Relaxed structures from a DFT study of the reaction SnH4(g) → SnH3* + H* (dissociative adsorption) at the two atoms of one dimer (bare Si and bare Si) on clean Si(001)-2×1

They can include metastable forms and reference structures, such as a clean host or a free molecule. Learned potentials proposed many of the starting structures, and made any amorphous part.

A slab (H36Si112Sn), relaxed in r2SCAN+rVV10 with the first 64 atoms held:
149
Lattice="15.3748 0 0 0 15.3748 0 0 0 25" pbc="T T F"
H 1.922 0.789 6
H 5.766 0.789 6
H 9.609 0.789 6
H 13.453 0.789 6
H 1.922 3.055 6
H 5.766 3.055 6
H 9.609 3.055 6
H 13.453 3.055 6
H 1.922 4.633 6
H 5.766 4.633 6
H 9.609 4.633 6
H 13.453 4.633 6
H 1.922 6.899 6
H 5.766 6.899 6
H 9.609 6.899 6
H 13.453 6.899 6
H 1.922 8.476 6
H 5.766 8.476 6
H 9.609 8.476 6
H 13.453 8.476 6
H 1.922 10.742 6
H 5.766 10.742 6
H 9.609 10.742 6
H 13.453 10.742 6
H 1.922 12.32 6
H 5.766 12.32 6
H 9.609 12.32 6
H 13.453 12.32 6
H 1.922 14.586 6
H 5.766 14.586 6
H 9.609 14.586 6
H 13.453 14.586 6
Si 1.922 1.922 6.968
Si 5.766 1.922 6.968
Si 9.609 1.922 6.968
Si 13.453 1.922 6.968
Si 1.922 5.766 6.968
Si 5.766 5.766 6.968
Si 9.609 5.766 6.968
Si 13.453 5.766 6.968
Si 1.922 9.609 6.968
Si 5.766 9.609 6.968
Si 9.609 9.609 6.968
Si 13.453 9.609 6.968
Si 1.922 13.453 6.968
Si 5.766 13.453 6.968
Si 9.609 13.453 6.968
Si 13.453 13.453 6.968
Si 0 1.922 8.327
Si 3.844 1.922 8.327
Si 7.687 1.922 8.327
Si 11.531 1.922 8.327
Si 0 5.766 8.327
Si 3.844 5.766 8.327
Si 7.687 5.766 8.327
Si 11.531 5.766 8.327
Si 0 9.609 8.327
Si 3.844 9.609 8.327
Si 7.687 9.609 8.327
Si 11.531 9.609 8.327
Si 0 13.453 8.327
Si 3.844 13.453 8.327
Si 7.687 13.453 8.327
Si 11.531 13.453 8.327
Si 3.862 0 9.688
Si 7.626 0 9.681
Si 11.548 0 9.686
Si 15.312 0 9.682
Si 3.903 3.842 9.68
Si 7.674 3.841 9.684
Si 11.588 3.844 9.689
Si 15.347 3.844 9.687
Si 3.859 7.687 9.684
Si 7.638 7.687 9.678
Si 11.561 7.687 9.678
Si 15.31 7.687 9.679
Si 3.903 11.533 9.679
Si 7.675 11.533 9.684
Si 11.587 11.531 9.689
Si 15.348 11.531 9.688
Si 1.891 0 10.944
Si 9.578 0 10.94
Si 1.947 3.84 10.934
Si 1.888 7.687 10.938
Si 9.596 7.687 10.931
Si 1.947 11.534 10.934
Si 9.632 3.841 10.957
Si 9.633 11.534 10.957
Si 5.742 0 11.145
Si 13.427 0 11.142
Si 5.794 3.835 11.132
Si 5.748 7.687 11.126
Si 13.434 7.687 11.145
Si 5.794 11.539 11.132
Si 13.473 3.851 11.154
Si 13.473 11.524 11.154
Si 1.927 1.924 12.269
Si 9.608 1.914 12.276
Si 1.917 5.761 12.26
Si 9.673 5.774 12.26
Si 1.917 9.614 12.26
Si 9.673 9.601 12.26
Si 1.928 13.451 12.269
Si 9.608 13.462 12.278
Si 5.756 5.764 12.525
Si 5.755 9.61 12.526
Si 5.774 1.923 12.556
Si 13.455 1.92 12.552
Si 13.432 5.773 12.565
Si 13.432 9.601 12.566
Si 5.774 13.452 12.555
Si 13.456 13.454 12.551
Si 7.805 5.776 13.743
Si 7.804 9.598 13.743
Si 0.11 1.816 13.805
Si 7.798 1.8 13.821
Si 3.743 2.033 13.804
Si 11.43 2.016 13.807
Si 3.735 5.653 13.785
Si 11.407 5.802 13.831
Si 0.101 5.872 13.797
Si 0.101 9.501 13.798
Si 11.407 9.573 13.831
Si 3.735 9.724 13.786
Si 3.744 13.343 13.805
Si 11.431 13.361 13.808
Si 0.111 13.556 13.805
Si 7.797 13.574 13.821
Si 2.866 0 14.539
Si 10.529 0.001 14.55
Si 0.993 3.848 14.538
Si 8.747 3.799 14.535
Si 2.858 7.688 14.511
Si 0.995 11.524 14.538
Si 8.744 11.575 14.534
Si 8.773 7.687 14.733
Si 10.951 3.884 15.19
Si 0.644 7.686 15.249
Si 10.949 11.491 15.187
Si 8.304 0 15.292
Si 3.224 3.85 15.264
Si 11.076 7.687 15.265
Si 3.226 11.526 15.266
Si 0.642 15.373 15.257
H 5.34 7.684 15.858
H 8.134 7.689 16.337
Sn 6.494 7.671 17.114
H 6.542 6.224 18.005
H 6.532 9.092 18.045

A slab (H36Si112Sn), relaxed in r2SCAN+rVV10 with the first 64 atoms held:
149
Lattice="15.3748 0 0 0 15.3748 0 0 0 25" pbc="T T F"
H 1.922 0.789 6
H 5.766 0.789 6
H 9.609 0.789 6
H 13.453 0.789 6
H 1.922 3.055 6
H 5.766 3.055 6
H 9.609 3.055 6
H 13.453 3.055 6
H 1.922 4.633 6
H 5.766 4.633 6
H 9.609 4.633 6
H 13.453 4.633 6
H 1.922 6.899 6
H 5.766 6.899 6
H 9.609 6.899 6
H 13.453 6.899 6
H 1.922 8.476 6
H 5.766 8.476 6
H 9.609 8.476 6
H 13.453 8.476 6
H 1.922 10.742 6
H 5.766 10.742 6
H 9.609 10.742 6
H 13.453 10.742 6
H 1.922 12.32 6
H 5.766 12.32 6
H 9.609 12.32 6
H 13.453 12.32 6
H 1.922 14.586 6
H 5.766 14.586 6
H 9.609 14.586 6
H 13.453 14.586 6
Si 1.922 1.922 6.968
Si 5.766 1.922 6.968
Si 9.609 1.922 6.968
Si 13.453 1.922 6.968
Si 1.922 5.766 6.968
Si 5.766 5.766 6.968
Si 9.609 5.766 6.968
Si 13.453 5.766 6.968
Si 1.922 9.609 6.968
Si 5.766 9.609 6.968
Si 9.609 9.609 6.968
Si 13.453 9.609 6.968
Si 1.922 13.453 6.968
Si 5.766 13.453 6.968
Si 9.609 13.453 6.968
Si 13.453 13.453 6.968
Si 0 1.922 8.327
Si 3.844 1.922 8.327
Si 7.687 1.922 8.327
Si 11.531 1.922 8.327
Si 0 5.766 8.327
Si 3.844 5.766 8.327
Si 7.687 5.766 8.327
Si 11.531 5.766 8.327
Si 0 9.609 8.327
Si 3.844 9.609 8.327
Si 7.687 9.609 8.327
Si 11.531 9.609 8.327
Si 0 13.453 8.327
Si 3.844 13.453 8.327
Si 7.687 13.453 8.327
Si 11.531 13.453 8.327
Si 3.863 0 9.688
Si 7.629 0 9.679
Si 11.548 0 9.683
Si 15.306 0 9.683
Si 3.908 3.845 9.685
Si 7.681 3.839 9.677
Si 11.583 3.842 9.683
Si 15.351 3.849 9.696
Si 3.87 7.687 9.684
Si 7.633 7.687 9.674
Si 11.54 7.687 9.684
Si 15.303 7.687 9.682
Si 3.908 11.529 9.685
Si 7.681 11.536 9.677
Si 11.583 11.532 9.682
Si 15.35 11.526 9.696
Si 1.887 0.001 10.939
Si 9.583 0 10.938
Si 1.892 7.688 10.928
Si 9.576 7.687 10.945
Si 1.954 3.849 10.955
Si 9.634 3.848 10.953
Si 1.954 11.527 10.954
Si 9.634 11.526 10.953
Si 5.744 0 11.138
Si 13.423 0 11.145
Si 5.807 3.834 11.123
Si 13.465 3.845 11.145
Si 5.752 7.687 11.131
Si 13.418 7.687 11.142
Si 5.807 11.541 11.123
Si 13.464 11.529 11.145
Si 1.921 1.921 12.278
Si 9.608 1.917 12.265
Si 1.931 5.789 12.281
Si 9.61 5.766 12.269
Si 1.929 9.588 12.281
Si 9.61 9.608 12.268
Si 1.922 13.456 12.277
Si 9.609 13.457 12.265
Si 5.788 1.92 12.544
Si 5.824 5.752 12.516
Si 5.825 9.623 12.517
Si 5.789 13.454 12.543
Si 13.437 1.922 12.556
Si 13.385 5.767 12.551
Si 13.385 9.607 12.551
Si 13.437 13.453 12.555
Si 0.094 1.803 13.81
Si 7.806 1.815 13.808
Si 3.757 2.02 13.791
Si 11.412 2.03 13.812
Si 3.812 5.638 13.768
Si 11.364 5.717 13.81
Si 0.052 5.785 13.767
Si 7.812 5.893 13.81
Si 7.813 9.479 13.811
Si 0.052 9.587 13.767
Si 3.812 9.735 13.767
Si 11.364 9.657 13.81
Si 11.412 13.345 13.813
Si 3.757 13.355 13.79
Si 0.095 13.569 13.809
Si 7.807 13.557 13.807
Si 2.87 0 14.539
Si 10.526 0 14.545
Si 1.014 3.811 14.536
Si 8.683 3.857 14.521
Si 3.073 7.686 14.517
Si 8.685 11.515 14.522
Si 1.015 11.56 14.534
Si 10.668 7.687 14.92
Si 0.705 7.687 14.976
Si 3.244 3.844 15.241
Si 10.898 3.864 15.237
Si 3.243 11.53 15.239
Si 10.899 11.511 15.238
Si 8.302 -0.001 15.27
Si 8.246 7.686 15.33
Si 0.645 15.373 15.268
Sn 13.332 7.684 16.235
H 11.212 7.685 16.376
H 0.606 7.684 16.476
H 13.28 6.315 17.328
H 13.277 8.975 17.418

A slab (H36Si112Sn), relaxed in r2SCAN+rVV10 with the first 64 atoms held:
149
Lattice="15.3748 0 0 0 15.3748 0 0 0 25" pbc="T T F"
H 1.922 0.789 6
H 5.766 0.789 6
H 9.609 0.789 6
H 13.453 0.789 6
H 1.922 3.055 6
H 5.766 3.055 6
H 9.609 3.055 6
H 13.453 3.055 6
H 1.922 4.633 6
H 5.766 4.633 6
H 9.609 4.633 6
H 13.453 4.633 6
H 1.922 6.899 6
H 5.766 6.899 6
H 9.609 6.899 6
H 13.453 6.899 6
H 1.922 8.476 6
H 5.766 8.476 6
H 9.609 8.476 6
H 13.453 8.476 6
H 1.922 10.742 6
H 5.766 10.742 6
H 9.609 10.742 6
H 13.453 10.742 6
H 1.922 12.32 6
H 5.766 12.32 6
H 9.609 12.32 6
H 13.453 12.32 6
H 1.922 14.586 6
H 5.766 14.586 6
H 9.609 14.586 6
H 13.453 14.586 6
Si 1.922 1.922 6.968
Si 5.766 1.922 6.968
Si 9.609 1.922 6.968
Si 13.453 1.922 6.968
Si 1.922 5.766 6.968
Si 5.766 5.766 6.968
Si 9.609 5.766 6.968
Si 13.453 5.766 6.968
Si 1.922 9.609 6.968
Si 5.766 9.609 6.968
Si 9.609 9.609 6.968
Si 13.453 9.609 6.968
Si 1.922 13.453 6.968
Si 5.766 13.453 6.968
Si 9.609 13.453 6.968
Si 13.453 13.453 6.968
Si 0 1.922 8.327
Si 3.844 1.922 8.327
Si 7.687 1.922 8.327
Si 11.531 1.922 8.327
Si 0 5.766 8.327
Si 3.844 5.766 8.327
Si 7.687 5.766 8.327
Si 11.531 5.766 8.327
Si 0 9.609 8.327
Si 3.844 9.609 8.327
Si 7.687 9.609 8.327
Si 11.531 9.609 8.327
Si 0 13.453 8.327
Si 3.844 13.453 8.327
Si 7.687 13.453 8.327
Si 11.531 13.453 8.327
Si 3.862 0 9.689
Si 7.625 0 9.682
Si 11.547 0 9.685
Si 15.312 0 9.681
Si 3.904 3.842 9.679
Si 7.673 3.841 9.684
Si 11.587 3.843 9.688
Si 15.348 3.845 9.688
Si 3.859 7.687 9.684
Si 7.637 7.687 9.677
Si 11.563 7.687 9.677
Si 15.311 7.687 9.681
Si 3.904 11.533 9.679
Si 7.674 11.533 9.685
Si 11.586 11.531 9.689
Si 15.348 11.53 9.688
Si 1.891 0 10.943
Si 9.578 0 10.942
Si 1.949 3.842 10.934
Si 1.89 7.687 10.941
Si 9.597 7.688 10.926
Si 1.949 11.533 10.934
Si 9.632 3.84 10.956
Si 9.632 11.534 10.957
Si 5.742 0 11.146
Si 13.427 0 11.14
Si 5.793 3.833 11.133
Si 5.747 7.687 11.126
Si 13.434 7.687 11.147
Si 5.793 11.541 11.133
Si 13.472 3.854 11.153
Si 13.471 11.52 11.154
Si 1.925 1.925 12.267
Si 9.609 1.914 12.277
Si 1.92 5.762 12.264
Si 9.675 5.775 12.254
Si 1.92 9.614 12.263
Si 9.675 9.599 12.255
Si 1.925 13.45 12.267
Si 9.608 13.461 12.278
Si 13.456 1.921 12.548
Si 5.756 5.763 12.524
Si 5.755 9.61 12.525
Si 13.456 13.453 12.548
Si 5.774 1.921 12.559
Si 13.428 5.774 12.569
Si 13.428 9.6 12.57
Si 5.774 13.454 12.558
Si 7.809 5.776 13.731
Si 7.807 9.597 13.733
Si 0.109 1.817 13.803
Si 7.799 1.798 13.823
Si 3.741 2.03 13.803
Si 11.433 2.018 13.806
Si 3.74 5.652 13.793
Si 11.401 5.809 13.835
Si 0.1 5.87 13.797
Si 0.1 9.504 13.798
Si 11.4 9.565 13.835
Si 3.739 9.724 13.792
Si 3.742 13.347 13.803
Si 11.433 13.357 13.806
Si 0.109 13.554 13.803
Si 7.798 13.577 13.823
Si 2.848 0.001 14.533
Si 0.996 3.847 14.538
Si 8.744 3.8 14.531
Si 2.861 7.688 14.515
Si 0.998 11.526 14.537
Si 8.739 11.573 14.531
Si 10.545 0 14.552
Si 8.759 7.686 14.736
Si 10.946 3.885 15.183
Si 0.647 7.686 15.243
Si 10.941 11.489 15.181
Si 0.627 -0.001 15.259
Si 8.32 0 15.291
Si 3.227 3.845 15.266
Si 11.062 7.686 15.283
Si 3.229 11.531 15.267
H 8.054 7.686 16.325
H 5.628 9.07 16.419
H 5.684 6.205 16.454
Sn 6.368 7.659 17.015
H 6.693 7.686 18.685
